Relaxed crystal structures

CsTi2OTe2 (P4/mmm), relaxed in r2SCAN:
{"group": "P4/mmm", "cell": {"a": 4.17, "c": 8.887}, "sites": [["Cs", "1d", 0.5, 0.5, 0.5], ["Ti", "2f", 0, 0.5, 0], ["Te", "2g", 0, 0, 0.2216], ["O", "1c", 0.5, 0.5, 0]]}

CsTi2OTe2 (P4/mmm), relaxed in PBEsol:
{"group": "P4/mmm", "cell": {"a": 4.054, "c": 8.816}, "sites": [["Cs", "1d", 0.5, 0.5, 0.5], ["Ti", "2f", 0, 0.5, 0], ["Te", "2g", 0, 0, 0.2253], ["O", "1c", 0.5, 0.5, 0]]}

Ti2OTe2 (I4/mmm), relaxed in r2SCAN:
{"group": "I4/mmm", "cell": {"a": 4.06, "c": 14.252}, "sites": [["Ti", "4c", 0, 0.5, 0], ["O", "2a", 0, 0, 0], ["Te", "4e", 0, 0, 0.3602]]}

HgTi2OTe2 (P4/mmm), relaxed in r2SCAN:
{"group": "P4/mmm", "cell": {"a": 4.055, "c": 9.081}, "sites": [["Hg", "1d", 0.5, 0.5, 0.5], ["Ti", "2f", 0, 0.5, 0], ["Te", "2g", 0, 0, 0.2202], ["O", "1c", 0.5, 0.5, 0]]}

InTi2OTe2 (P4/mmm), relaxed in r2SCAN:
{"group": "P4/mmm", "cell": {"a": 4.101, "c": 8.298}, "sites": [["In", "1d", 0.5, 0.5, 0.5], ["Ti", "2f", 0, 0.5, 0], ["Te", "2g", 0, 0, 0.2438], ["O", "1c", 0.5, 0.5, 0]]}

TlTi2OTe2 (P4/mmm), relaxed in r2SCAN:
{"group": "P4/mmm", "cell": {"a": 4.114, "c": 8.356}, "sites": [["Tl", "1d", 0.5, 0.5, 0.5], ["Ti", "2f", 0, 0.5, 0], ["Te", "2g", 0, 0, 0.2411], ["O", "1c", 0.5, 0.5, 0]]}

In3Ti8O4Te8 (P4/mmm), relaxed in r2SCAN:
{"group": "P4/mmm", "cell": {"a": 8.175, "c": 8.284}, "sites": [["In", "2e", 0, 0.5, 0.5], ["In", "1d", 0.5, 0.5, 0.5], ["Ti", "4l", 0.2499, 0, 0], ["Ti", "4n", 0.2506, 0.5, 0], ["O", "1a", 0, 0, 0], ["O", "2f", 0, 0.5, 0], ["O", "1c", 0.5, 0.5, 0], ["Te", "8r", 0.25, 0.25, 0.243]]}
